Relaxed surfaces of ZrTe5 (Cmcm)

Miller indices refer to the conventional cell with roughly a = 4.0 Å, b = 15.3 Å, c = 13.8 Å. A slab's termination, or an adsorbate's site, needn't be the most stable one. Unless it was free, the lattice is the bulk crystal's, which may come from another functional.

A (010) slab with N added as an adsorbate (1 N, 20 Te and 4 Zr atoms), relaxed in RPBE with the first 12 atoms held:
25
Lattice="8.0437 0 0 0 13.6749 0 0 0 20.3457" pbc="T T F"
Te 0 8.87 6.145
Te 4.022 8.87 6.145
Te 0 11.642 6.145
Te 4.022 11.642 6.145
Te 2.011 3.419 7.707
Te 6.033 3.419 7.707
Zr 2.011 10.256 7.867
Zr 6.033 10.256 7.867
Te 0 0.915 8.352
Te 4.022 0.915 8.352
Te 0 5.922 8.352
Te 4.022 5.922 8.352
Te 1.995 7.765 9.444
Te 1.997 12.747 9.443
Te 6.03 7.727 9.479
Te 6.03 12.781 9.481
Zr 3.976 3.419 10.066
Te 0.003 10.254 10.132
Te 4.028 10.256 10.125
Zr 0.148 3.421 10.169
Te 2.087 1.776 11.673
Te 2.093 5.067 11.673
Te 6.02 2.043 11.755
Te 6.02 4.797 11.755
N 0.884 3.424 12.222

A (010) slab with N added as an adsorbate (1 N, 20 Te and 4 Zr atoms), relaxed in RPBE with the first 12 atoms held:
25
Lattice="8.0437 0 0 0 13.6749 0 0 0 20.3457" pbc="T T F"
Te 0 8.87 6.145
Te 4.022 8.87 6.145
Te 0 11.642 6.145
Te 4.022 11.642 6.145
Te 2.011 3.419 7.707
Te 6.033 3.419 7.707
Zr 2.011 10.256 7.867
Zr 6.033 10.256 7.867
Te 0 0.915 8.352
Te 4.022 0.915 8.352
Te 0 5.922 8.352
Te 4.022 5.922 8.352
N 2.432 9.031 9.427
Te 6.064 7.742 9.523
Te 1.985 12.778 9.473
Te 6.006 12.705 9.561
Zr 0.013 3.392 9.985
Zr 4.016 3.389 9.976
Te 2.048 7.239 10.124
Te 4.084 10.376 10.147
Te 7.874 10.459 10.201
Te 2.012 1.794 11.54
Te 6.037 4.82 11.649
Te 6.038 2.037 11.705
Te 2.036 4.536 11.956

A (010) slab with N added as an adsorbate (1 N, 20 Te and 4 Zr atoms), relaxed in RPBE with the first 12 atoms held:
25
Lattice="8.0437 0 0 0 13.6749 0 0 0 20.3457" pbc="T T F"
Te 0 8.87 6.145
Te 4.022 8.87 6.145
Te 0 11.642 6.145
Te 4.022 11.642 6.145
Te 2.011 3.419 7.707
Te 6.033 3.419 7.707
Zr 2.011 10.256 7.867
Zr 6.033 10.256 7.867
Te 0 0.915 8.352
Te 4.022 0.915 8.352
Te 0 5.922 8.352
Te 4.022 5.922 8.352
Te 2.033 7.743 9.497
Te 6.01 7.743 9.497
Te 1.842 12.772 9.638
Te 6.203 12.771 9.637
Zr 0 3.426 9.989
Zr 4.022 3.405 9.983
Te 4.021 10.209 10.134
Te 0 10.087 10.22
N 8.041 12.145 10.709
Te 2.01 1.999 11.66
Te 6.033 1.997 11.658
Te 2.014 4.788 11.701
Te 6.031 4.787 11.702

A (010) slab with N added as an adsorbate (1 N, 20 Te and 4 Zr atoms), relaxed in RPBE with the first 12 atoms held:
25
Lattice="8.0437 0 0 0 13.6749 0 0 0 20.3457" pbc="T T F"
Te 0 8.87 6.145
Te 4.022 8.87 6.145
Te 0 11.642 6.145
Te 4.022 11.642 6.145
Te 2.011 3.419 7.707
Te 6.033 3.419 7.707
Zr 2.011 10.256 7.867
Zr 6.033 10.256 7.867
Te 0 0.915 8.352
Te 4.022 0.915 8.352
Te 0 5.922 8.352
Te 4.022 5.922 8.352
Te 2.012 7.724 9.472
Te 6.034 7.757 9.476
Te 2.007 12.762 9.49
Te 6.033 12.804 9.482
Zr 4.087 3.372 10.041
Zr 7.979 3.373 10.041
Te 0.019 10.189 10.119
Te 4.002 10.189 10.118
N 6.036 13.291 11.348
Te 6.034 1.728 11.679
Te 2.011 2.006 11.717
Te 2.011 4.762 11.695
Te 6.032 4.823 11.652

A (010) slab with N added as an adsorbate (1 N, 20 Te and 4 Zr atoms), relaxed in RPBE with the first 12 atoms held:
25
Lattice="8.0437 0 0 0 13.6749 0 0 0 20.3457" pbc="T T F"
Te 0 8.87 6.145
Te 4.022 8.87 6.145
Te 0 11.642 6.145
Te 4.022 11.642 6.145
Te 2.011 3.419 7.707
Te 6.033 3.419 7.707
Zr 2.011 10.256 7.867
Zr 6.033 10.256 7.867
Te 0 0.915 8.352
Te 4.022 0.915 8.352
Te 0 5.922 8.352
Te 4.022 5.922 8.352
N 7.329 10.286 9.366
Te 5.997 7.703 9.47
Te 2.037 7.761 9.521
Te 2.051 12.749 9.522
Te 6.006 12.802 9.461
Zr 4.002 3.419 9.988
Zr 8.027 3.417 9.976
Te 4.068 10.261 10.177
Te 0.682 10.255 10.761
Te 6.014 4.83 11.646
Te 1.989 2.026 11.689
Te 6.011 2.021 11.662
Te 1.99 4.807 11.691

A (010) slab with C added as an adsorbate (1 C, 20 Te and 4 Zr atoms), relaxed in RPBE with the first 12 atoms held:
25
Lattice="8.0437 0 0 0 13.6749 0 0 0 20.3457" pbc="T T F"
Te 0 8.87 6.145
Te 4.022 8.87 6.145
Te 0 11.642 6.145
Te 4.022 11.642 6.145
Te 2.011 3.419 7.707
Te 6.033 3.419 7.707
Zr 2.011 10.256 7.867
Zr 6.033 10.256 7.867
Te 0 0.915 8.352
Te 4.022 0.915 8.352
Te 0 5.922 8.352
Te 4.022 5.922 8.352
Te 2.009 7.742 9.45
Te 6.032 7.718 9.472
Te 2.001 12.776 9.45
Te 6.029 12.791 9.474
Zr 0.127 3.436 10.016
Zr 3.93 3.396 10.073
Te -0.001 10.258 10.134
Te 4.024 10.259 10.134
C 1.876 2.711 11.217
Te 6.045 4.808 11.707
Te 1.999 4.898 11.685
Te 6.165 2.05 11.77
Te 2.887 1.394 12.422

A (010) slab with C added as an adsorbate (1 C, 20 Te and 4 Zr atoms), relaxed in RPBE with the first 12 atoms held:
25
Lattice="8.0437 0 0 0 13.6749 0 0 0 20.3457" pbc="T T F"
Te 0 8.87 6.145
Te 4.022 8.87 6.145
Te 0 11.642 6.145
Te 4.022 11.642 6.145
Te 2.011 3.419 7.707
Te 6.033 3.419 7.707
Zr 2.011 10.256 7.867
Zr 6.033 10.256 7.867
Te 0 0.915 8.352
Te 4.022 0.915 8.352
Te 0 5.922 8.352
Te 4.022 5.922 8.352
Te 6.035 7.721 9.479
Te 2.012 7.805 9.515
Te 2.008 12.798 9.503
C 6.034 11.153 9.845
Zr 8.027 3.449 9.991
Zr 4.038 3.45 9.99
Te 6.03 13.187 10.173
Te 4.051 10.119 10.273
Te 8.021 10.12 10.271
Te 6.03 5.044 11.575
Te 2.014 2.022 11.651
Te 2.008 4.805 11.705
Te 6.034 2.278 11.916

A (010) slab with C added as an adsorbate (1 C, 20 Te and 4 Zr atoms), relaxed in RPBE with the first 12 atoms held:
25
Lattice="8.0437 0 0 0 13.6749 0 0 0 20.3457" pbc="T T F"
Te 0 8.87 6.145
Te 4.022 8.87 6.145
Te 0 11.642 6.145
Te 4.022 11.642 6.145
Te 2.011 3.419 7.707
Te 6.033 3.419 7.707
Zr 2.011 10.256 7.867
Zr 6.033 10.256 7.867
Te 0 0.915 8.352
Te 4.022 0.915 8.352
Te 0 5.922 8.352
Te 4.022 5.922 8.352
Te 1.982 7.732 9.484
Te 6.013 7.72 9.468
Te 2.036 12.776 9.47
Te 6.078 12.788 9.474
Zr 4.006 3.455 9.94
Zr 8.013 3.36 10.031
Te 0 10.267 10.136
Te 4.02 10.265 10.136
C 7.07 1.958 11.431
Te 5.904 5.016 11.604
Te 2.074 4.539 11.824
Te 0.915 1.638 12.192
Te 5.322 2.434 12.534

A (010) slab (20 Te and 4 Zr atoms), relaxed in RPBE with the first 12 atoms held:
24
Lattice="8.0437 0 0 0 13.6749 0 0 0 20.3457" pbc="T T F"
Te 0 8.87 6.145
Te 4.022 8.87 6.145
Te 0 11.642 6.145
Te 4.022 11.642 6.145
Te 2.011 3.419 7.707
Te 6.033 3.419 7.707
Zr 2.011 10.256 7.867
Zr 6.033 10.256 7.867
Te 0 0.915 8.352
Te 4.022 0.915 8.352
Te 0 5.922 8.352
Te 4.022 5.922 8.352
Te 2.007 7.722 9.465
Te 6.03 7.728 9.464
Te 2.011 12.785 9.465
Te 6.031 12.785 9.468
Zr 4.016 3.419 9.975
Zr 8.042 3.42 9.971
Te 4.021 10.259 10.133
Te 8.043 10.253 10.133
Te 2.006 2.023 11.682
Te 6.029 2.05 11.704
Te 2.01 4.797 11.698
Te 6.028 4.822 11.676

A (021) slab (40 Te and 8 Zr atoms), relaxed in r2SCAN+rVV10:
48
Lattice="4.0219 0 0 0 31.0934 0 0 0 28.167" pbc="T T F"
Te 0 29.226 7.739
Te 2.011 0.16 8.093
Te 0 11.755 8.127
Te 2.011 26.751 8.203
Te 2.011 5.907 9.172
Te 0 20.934 9.581
Te 2.011 9.602 9.671
Te 0 24.644 9.949
Zr 2.011 12.506 10.115
Zr 0 27.643 10.273
Te 2.011 3.481 10.455
Te 0 18.56 10.974
Te 2.011 29.676 10.97
Te 0 14.487 11.079
Zr 0 5.49 11.309
Te 0 8.487 11.478
Zr 2.011 20.613 11.726
Te 2.011 23.593 11.777
Te 0 11.97 12.216
Te 2.011 27.243 12.4
Te 2.011 6.493 13.28
Te 0 21.799 13.6
Te 2.011 1.855 13.767
Te 0 3.969 13.866
Te 0 17.14 14.301
Te 2.011 19.254 14.4
Te 0 30.404 14.567
Te 2.011 14.617 14.887
Te 2.011 24.96 15.767
Te 0 9.14 15.951
Zr 2.011 0.497 16.441
Te 2.011 28.61 16.39
Te 0 12.623 16.689
Zr 0 15.619 16.858
Te 0 6.622 17.088
Te 0 2.549 17.193
Te 2.011 22.527 17.197
Te 2.011 17.629 17.712
Zr 0 24.56 17.894
Zr 2.011 8.604 18.052
Te 0 27.559 18.218
Te 2.011 11.508 18.496
Te 0 0.176 18.586
Te 2.011 15.202 18.995
Te 0 9.355 20.04
Te 2.011 25.452 19.964
Te 2.011 20.95 20.074
Te 0 22.977 20.428

A (151) slab (50 Te and 10 Zr atoms), relaxed in r2SCAN+rVV10:
60
Lattice="12.4817 0 0 3.2398 13.881 0 0 0 26.787" pbc="T T F"
Te 5.201 0.743 7.526
Te 9.252 6.98 7.632
Te 10.381 2.768 7.922
Te 5.176 3.498 7.886
Zr 7.664 2.048 8.334
Te 12.054 13.326 8.415
Te 12.929 9.578 8.467
Te 9.871 11.585 8.566
Te 7.538 8.969 8.855
Te 8.834 4.614 9.305
Zr 10.482 8.809 9.601
Te 12.819 7.187 9.747
Te 1.793 0.395 9.83
Te 6.018 6.285 10.144
Zr 4.401 1.758 10.201
Te 1.795 3.124 10.248
Te 6.405 11.151 10.846
Te 8.61 12.93 11.002
Te 7.335 1.947 11.09
Te 4.124 8.729 11.318
Te 5.282 4.126 11.832
Te 9.661 6.984 11.814
Zr 7.13 8.441 11.848
Te 11.012 0.057 12.185
Te 9.803 9.701 12.302
Te 2.88 5.735 12.52
Zr 1.196 1.363 12.563
Te 11.085 2.761 12.679
Te 4.188 1.104 13.072
Te 3.042 10.687 13.238
Te 5.245 12.574 13.549
Te 13.341 8.277 13.715
Te 6.444 6.62 14.108
Zr 3.851 8.017 14.224
Te 2.167 3.646 14.267
Te 10.965 13.561 14.485
Te 6.517 9.324 14.602
Zr 10.399 0.939 14.939
Te 7.868 2.397 14.973
Te 12.247 5.254 14.955
Te 0.923 0.651 15.469
Te 10.194 7.433 15.698
Te 12.158 10.332 15.785
Te 14.364 12.111 15.941
Te 3.252 6.257 16.539
Te 11.511 3.096 16.643
Zr 13.127 7.623 16.586
Te 4.71 2.193 17.04
Te 3.254 8.985 16.957
Zr 7.047 0.571 17.186
Te 8.694 4.767 17.482
Te 9.991 0.412 17.932
Te 10.898 11.677 18.221
Te 7.839 13.684 18.32
Te 8.714 9.936 18.372
Zr 9.865 7.333 18.453
Te 12.353 5.883 18.901
Te 7.147 6.613 18.865
Te 8.276 2.4 19.155
Te 12.327 8.637 19.261

A (001) slab (10 Te and 2 Zr atoms), relaxed in r2SCAN+rVV10 with the first 5 atoms held:
12
Lattice="4.0219 0 0 2.0109 7.3958 0 0 0 27.5296" pbc="T T F"
Te 2.011 3.124 11.399
Te 4.022 4.272 13.192
Te 2.011 1.007 14.337
Zr 4.022 2.693 15.714
Te 2.011 4.917 15.714
Te 4.022 6.591 7.686
Te 4.022 2.713 8.767
Zr 2.011 4.83 9.005
Te 4.022 6.452 10.439
Te 2.011 1.12 17.159
Te 4.022 4.29 18.215
Te 2.011 3.097 19.878

A (112) slab (40 Te and 8 Zr atoms), relaxed in r2SCAN+rVV10 with the first 18 atoms held:
48
Lattice="7.6643 0 0 2.1105 15.7242 0 0 0 28.337" pbc="T T F"
Te 1.432 7.835 11.76
Te 7.946 4.767 12.055
Zr 9.208 12.601 12.104
Te 4.055 3.063 12.268
Te 0.377 1.532 12.645
Te 7.053 10.664 12.727
Te 4.055 5.458 13.627
Te 3.067 14.59 13.709
Te 7.053 13.059 14.087
Zr 1.9 3.521 14.25
Te 3.162 11.355 14.299
Te 2.011 8.288 14.594
Te 8.041 5.919 15.135
Te 6.891 2.851 15.43
Zr 8.152 10.686 15.479
Te 2.999 1.147 15.643
Te 9.096 15.341 16.02
Te 5.998 8.749 16.102
Te 2.008 9.906 6.611
Te 5.055 15.188 7.446
Te 4.083 11.358 7.721
Te 4.519 5.925 8.322
Zr 3.167 8.566 8.763
Te 8.58 6.924 8.943
Zr 3.056 13.974 8.991
Te 1.401 3.419 9.167
Te 8.244 12.5 9.246
Te 2.331 0.826 9.815
Te 5.188 7.37 10.53
Te 8.422 14.967 10.506
Zr 2.914 5.429 10.841
Te 3.008 10.147 11.2
Te 4.411 13.056 11.178
Te 2.184 12.677 16.873
Te 2.971 3.566 16.997
Te 6.056 11.143 17.478
Zr 0.832 1.623 17.619
Te 2.177 9.365 17.725
Te 0.94 6.266 18.13
Te 6.878 4.039 18.286
Zr 7.062 8.737 18.831
Te 5.796 0.651 18.864
Te 3.958 14.955 19.211
Te 8.91 13.945 19.634
Te 5.087 6.776 19.654
Te 1.744 1.651 20.329
Te 9.026 10.167 20.261
Te 5.317 9.125 21.02

A (132) slab (40 Te and 8 Zr atoms), relaxed in r2SCAN+rVV10:
48
Lattice="9.5442 0 0 -4.4598 15.0284 0 0 0 25.8078" pbc="T T F"
Te 3.245 12.696 7.513
Te 4.775 6.323 7.778
Te 4.706 9.019 8.035
Te 4.885 14.787 8.316
Te 1.133 3.123 8.396
Te -0.326 7.308 8.618
Te -0.423 13.475 8.617
Te 1.228 10.161 8.713
Zr 2.539 7.508 9.088
Te -1.147 4.451 9.199
Zr 2.159 14.709 9.172
Te 4.053 0.961 9.771
Te 2.353 4.869 10.35
Te 7.826 1.755 10.805
Te 0.753 10.942 11.362
Te -3.095 12.17 11.377
Te 6.477 6.069 11.545
Zr -0.064 6.156 11.454
Te -1.493 8.822 11.56
Te 2.485 13.428 11.601
Zr -0.552 13.6 11.572
Te 2.431 7.675 11.848
Te 5.756 3.043 12.161
Te -3.096 14.65 12.597
Te -0.07 3.773 13.211
Te 5.082 0.352 13.646
Te 3.946 10.749 13.96
Zr 6.929 4.824 14.235
Te 3.893 4.996 14.206
Te -1.673 9.602 14.248
Te -0.1 12.355 14.263
Te -0.072 6.254 14.431
Te 5.624 7.482 14.445
Zr -3.102 12.268 14.354
Te 3.011 1.64 15.003
Te 4.024 13.554 15.458
Te 6.785 2.435 16.036
Zr 4.219 3.715 16.635
Te -2.019 13.973 16.608
Zr 3.839 10.915 16.719
Te 5.149 8.263 17.094
Te 6.801 4.949 17.191
Te -2.84 11.116 17.189
Te 0.16 0.273 17.412
Te 1.493 3.636 17.491
Te 1.671 9.404 17.773
Te 1.603 12.101 18.03
Te 3.133 5.728 18.295

A (152) slab (50 Te and 10 Zr atoms), relaxed in r2SCAN+rVV10:
60
Lattice="12.4817 0 0 -6.0021 14.4817 0 0 0 25.6261" pbc="T T F"
Te 2.782 13.036 7.414
Te -0.939 14.206 7.524
Te -1.409 8.192 7.967
Te -0.514 3.879 8.317
Te 0.425 10.82 8.259
Te 10.396 0.623 8.382
Te 5.049 2.348 8.399
Te 3.545 6.545 8.418
Te 3.775 9.246 8.478
Zr 7.552 0.838 8.554
Te 9.703 5.454 8.574
Zr 1.251 8.098 9.104
Te -4.275 13.421 9.715
Te 8.581 3.03 10.15
Te 7.514 7.425 10.214
Zr 4.307 0.19 10.344
Te 0.414 5.631 10.434
Te -3.055 10.067 10.408
Te 1.696 1.539 10.635
Te -0.701 11.896 10.665
Zr -2.014 7.27 10.85
Te 6.333 4.525 10.957
Te 1.221 14.307 11.098
Te 0.49 8.544 11.73
Te 4.98 12.655 11.907
Te 5.242 2.117 12.421
Te 4.235 6.721 12.504
Zr -4.903 13.863 12.582
Te 9.795 5.107 12.746
Te 6.191 9.277 12.696
Te 10.973 0.747 12.88
Te -3.906 11.059 12.93
Zr 7.188 6.473 13.044
Te -1.951 13.615 13.122
Te 3.045 3.738 13.206
Te -2.696 7.681 13.719
Te 1.795 11.792 13.896
Te 1.064 6.029 14.528
Te 1.954 1.329 14.67
Zr 4.299 13.066 14.776
Te 6.591 4.316 14.991
Te 2.986 8.44 14.962
Te 7.873 0.223 15.192
Te 5.34 10.269 15.218
Zr 3.98 5.664 15.282
Te -5.23 12.911 15.413
Te -0.294 2.825 15.476
Te 6.559 6.915 15.911
Zr 1.034 12.238 16.522
Te 11.065 0.4 17.052
Zr 0.735 5.016 17.072
Te -1.49 11.091 17.148
Te 3.237 3.506 17.227
Te -2.109 5.231 17.244
Te -1.26 13.791 17.208
Te 8.801 1.976 17.309
Te 1.86 9.516 17.367
Te 3.693 12.144 17.659
Te 3.223 6.13 18.102
Te -0.497 7.3 18.213

A (152) slab (50 Te and 10 Zr atoms), relaxed in r2SCAN+rVV10:
60
Lattice="12.4817 0 0 -6.0021 14.4817 0 0 0 25.6261" pbc="T T F"
Te 2.777 13.072 7.354
Te -0.94 14.257 7.495
Te -1.457 8.13 7.961
Te 0.378 10.835 8.222
Te 10.402 0.632 8.337
Te 5.066 2.386 8.422
Te -0.473 3.844 8.398
Te 3.511 6.556 8.4
Te 3.726 9.26 8.398
Zr 7.559 0.854 8.539
Te 9.755 5.436 8.58
Zr 1.219 8.109 9.079
Te -4.277 13.439 9.684
Te 8.592 2.99 10.207
Te 7.519 7.409 10.237
Zr 4.303 0.202 10.32
Te -3.102 10.029 10.382
Te 0.438 5.653 10.468
Te 1.695 1.55 10.628
Te -0.675 11.909 10.605
Te 6.389 4.555 10.948
Zr -2.005 7.266 10.863
Te 1.212 14.275 11.068
Te 0.489 8.58 11.714
Te 4.974 12.634 11.895
Te 5.207 2.074 12.46
Te 4.26 6.705 12.523
Zr -4.919 13.865 12.55
Te 6.148 9.251 12.738
Te 9.812 5.118 12.773
Te 10.956 0.737 12.853
Te -3.863 11.086 12.888
Zr 7.204 6.471 13.076
Te -1.975 13.631 13.104
Te 3.08 3.78 13.167
Te -2.689 7.702 13.731
Te 1.795 11.756 13.913
Te 1.073 6.061 14.558
Te 1.898 1.3 14.678
Zr 4.29 13.07 14.763
Te 6.591 4.305 14.999
Te 2.96 8.427 15.021
Te 7.849 0.201 15.158
Te 5.387 10.307 15.244
Zr 3.984 5.652 15.306
Te -0.305 2.865 15.419
Te -5.234 12.927 15.389
Te 6.561 6.897 15.942
Zr 1.066 12.227 16.547
Te 11.014 0.418 17.046
Zr 0.728 5.001 17.087
Te 8.76 2.01 17.228
Te 3.221 3.469 17.205
Te -1.442 11.076 17.228
Te -1.226 13.78 17.226
Te -2.115 5.223 17.289
Te 1.907 9.501 17.404
Te 3.742 12.206 17.666
Te 3.225 6.079 18.131
Te -0.492 7.264 18.272
